Cd3F2BrCl3 (Fmm2)

Cd3F2BrCl3 was built from Cd3F2Br4 (I4/mmm; itself a randomly generated crystal) by replacing 75% of the Br by Cl in an ordered pattern.

Method
We optimised the atoms and lattice with plane-wave PBEsol in our DFT code, keeping the symmetry. We then ran the hybrid HSE06@PBE (GPAW) on the result. For comparison we relaxed it with the machine-learned potential SevenNet-0.

Computing times, on virtual CPUs of a shared Intel Xeon (Granite Rapids) server
Method | k-points | One run
PBEsol (our DFT code) | 4×4×4 | 86 s on 1 CPU
HSE06@PBE (GPAW) | 3×3×3 | not given
SevenNet-0 | n/a | under 1 s on 1 CPU
One run is the wall time to compute the 9-atom cell from scratch, at fixed geometry with those k-points, plus any analysis of its bands, orbitals and charges, which differs between methods.

The formation energy's elemental references include the Br2 molecule.

Structure
The crystal is orthorhombic (Fmm2). Its primitive cell in POSCAR format:
Cd3F2BrCl3
1.0
3.7579 -3.7579 4.2263
-3.7579 3.7579 4.2263
-3.8841 -3.8841 -4.2263
F Cl Br Cd
2 3 1 3
Direct
0.2564 0.7436 0.5
0.7564 0.2436 0.5
0.7328 0.2672 0
0.7309 0.7269 0.4578
0.2731 0.2691 0.5422
0.2506 0.7494 0
0.496 0.504 0
0.5085 0.0047 0.5132
0.9953 0.4915 0.4868

Properties
Band gap (eV): PBEsol gives 2.27, HSE06@PBE gives 3.72
Formation energy (eV/atom): PBEsol gives −1.318, SevenNet-0 gives −1.347
Volume per atom (Å³): PBEsol gives 27.42, SevenNet-0 gives 29.20
Bulk modulus (GPa): SevenNet-0 gives 28
Harmonic-mean electron mass (m_e): PBEsol gives 0.310
Mean electronic permittivity: PBEsol gives 3.04

In PBEsol the gap is direct; the valence edge is mainly Br p and F p; the conduction edge is mainly Cd s.

Stability
At 0 K, PBEsol finds it unstable, with imaginary vibration at the zone centre (down to 30i cm⁻¹).